Relaxed surfaces of K2SiZn3As4 (Ibam)

Miller indices refer to the conventional cell with roughly a = 5.7 Å, b = 11.4 Å, c = 14.3 Å. A slab's termination, or an adsorbate's site, needn't be the most stable one. Unless it was free, the lattice is the bulk crystal's, which may come from another functional.

A (001) slab (16 As, 8 K, 4 Si and 12 Zn atoms), relaxed in r2SCAN:
40
Lattice="5.7388 0 0 0 11.3924 0 0 0 29.9053" pbc="T T F"
K 1.284 4.198 8.338
K 1.586 9.895 8.338
As 1.288 1.338 9.879
As 4.161 4.319 9.877
As 1.581 7.034 9.879
As 4.447 10.015 9.877
Zn 2.882 0.012 11.364
Si 5.716 0.007 11.357
Zn 2.882 2.693 11.365
Zn 5.728 2.968 11.396
Si 2.893 5.703 11.357
Zn 5.726 5.708 11.364
Zn 5.726 8.389 11.365
Zn 2.88 8.664 11.396
As 1.588 4.355 12.839
As 1.281 10.052 12.839
As 4.449 1.347 12.882
As 4.159 7.043 12.882
K 1.534 1.432 14.946
K 1.335 7.128 14.946
K 4.404 4.265 14.96
K 4.204 9.961 14.96
As 1.58 4.349 17.023
As 1.29 10.046 17.023
As 4.458 1.341 17.066
As 4.151 7.037 17.066
Zn 2.859 2.729 18.509
Zn 0.013 3.003 18.54
Zn 0.012 5.684 18.541
Si 2.846 5.689 18.549
Zn 0.011 8.425 18.509
Zn 2.856 8.7 18.54
Si 0.023 11.385 18.549
Zn 2.857 11.38 18.541
As 1.292 1.377 20.028
As 4.157 4.358 20.026
As 1.578 7.073 20.028
As 4.451 10.054 20.026
K 4.153 1.498 21.567
K 4.455 7.194 21.567

A (001) slab (16 As, 8 K, 4 Si and 12 Zn atoms), relaxed in r2SCAN with the first 16 atoms held:
40
Lattice="5.7388 0 0 0 11.3924 0 0 0 27.8115" pbc="T T F"
K 4.208 1.427 12.859
K 1.338 4.269 12.859
K 4.4 7.123 12.859
K 1.531 9.965 12.859
As 1.288 1.35 14.953
As 4.157 4.346 14.953
As 1.581 7.046 14.953
As 4.451 10.042 14.953
Si 0 0 16.445
Zn 2.869 0 16.445
Zn 2.869 2.709 16.445
Zn 0 2.987 16.445
Zn 0 5.696 16.445
Si 2.869 5.696 16.445
Zn 0 8.405 16.445
Zn 2.869 8.684 16.445
As 4.462 1.334 7.924
As 1.593 4.362 7.924
As 4.146 7.03 7.924
As 1.277 10.058 7.924
Zn 2.869 0 9.374
Zn 2.878 2.725 9.378
Zn 0.009 2.971 9.378
Zn 0 5.696 9.374
Zn 5.73 8.421 9.378
Zn 2.861 8.667 9.378
Si 0 0 9.454
Si 2.869 5.696 9.454
As 1.317 1.374 10.958
As 4.186 4.322 10.958
As 1.553 7.07 10.958
As 4.422 10.018 10.958
As 4.428 1.372 17.964
As 1.559 4.325 17.964
As 4.18 7.068 17.964
As 1.311 10.021 17.964
K 1.538 1.458 19.592
K 4.407 4.239 19.592
K 1.332 7.154 19.592
K 4.201 9.935 19.592

A (123) slab (32 As, 16 K, 8 Si and 24 Zn atoms), relaxed in r2SCAN:
80
Lattice="9.5983 0 0 -3.3297 15.8252 0 0 0 26.5165" pbc="T T F"
Zn -0.953 10.302 8.044
Zn -0.198 6.107 8.058
Si -1.804 14.111 8.133
Zn 0.724 2.268 8.217
As 0.47 14.546 8.213
As 1.482 10.544 8.388
As 2.239 6.823 8.478
As 6.263 15.748 8.475
K 6.245 1.386 8.6
As 3.157 2.878 8.608
As 8.646 3.909 8.622
K 3.718 13.187 8.627
K 5.49 5.401 8.747
As -1.519 8.049 8.717
As 7.056 12.017 8.652
K 4.642 9.317 8.833
Zn 2.444 0.569 9.364
Si 0.767 8.46 9.374
Zn 1.401 4.593 9.484
Zn 0.027 12.383 9.487
Zn 1.599 10.725 10.935
Zn 0.665 14.794 10.879
Si 3.242 2.841 10.99
Zn 2.51 6.684 11.028
As 5.565 3.278 11.43
As 3.127 15.062 11.416
K 8.861 1.994 11.64
K 8.1 5.868 11.632
As 4 11.4 11.551
As 4.917 7.366 11.681
K 6.445 13.944 11.678
As 0.817 8.462 11.794
K 7.307 9.944 11.753
As 2.538 0.754 11.929
As 1.777 4.424 12.022
As 0.146 12.573 12.013
Zn 3.188 9.116 12.435
Si 2.466 12.999 12.446
Zn 4.145 5.093 12.536
Zn 5.018 1.049 12.555
Zn 5.768 3.486 13.962
Zn 3.312 15.268 13.98
Si 4.991 7.361 14.07
Zn 4.269 11.245 14.082
As 9.009 0.112 14.495
As 7.31 7.788 14.504
As 8.248 3.781 14.588
As 6.639 11.899 14.722
K 1.011 6.417 14.838
K 0.149 10.417 14.764
As 2.539 12.994 14.836
K 1.925 2.541 14.876
K -0.643 14.492 14.885
As 3.456 8.961 14.965
As 5.221 1.257 15.087
As 4.329 5.298 15.1
Si 7.544 1.694 15.527
Zn 4.947 13.677 15.489
Zn 6.791 5.567 15.637
Zn 5.858 9.636 15.581
Zn 7.429 7.978 17.03
Zn 6.056 15.767 17.032
Si 6.689 11.9 17.142
Zn 8.342 3.966 17.153
K 2.814 11.044 17.683
As -0.623 12.312 17.799
K 1.967 14.96 17.77
As 2.14 0.626 17.895
As 7.629 1.658 17.909
K 4.541 3.149 17.916
K 3.738 7.174 17.889
As 0.401 8.343 17.864
As 1.193 4.613 18.042
As 5.217 13.538 18.038
As 5.974 9.817 18.129
Zn 0.464 2.268 18.3
As 6.986 5.814 18.303
Si -0.338 6.25 18.384
Zn -1.189 10.059 18.472
Zn -1.944 14.254 18.458
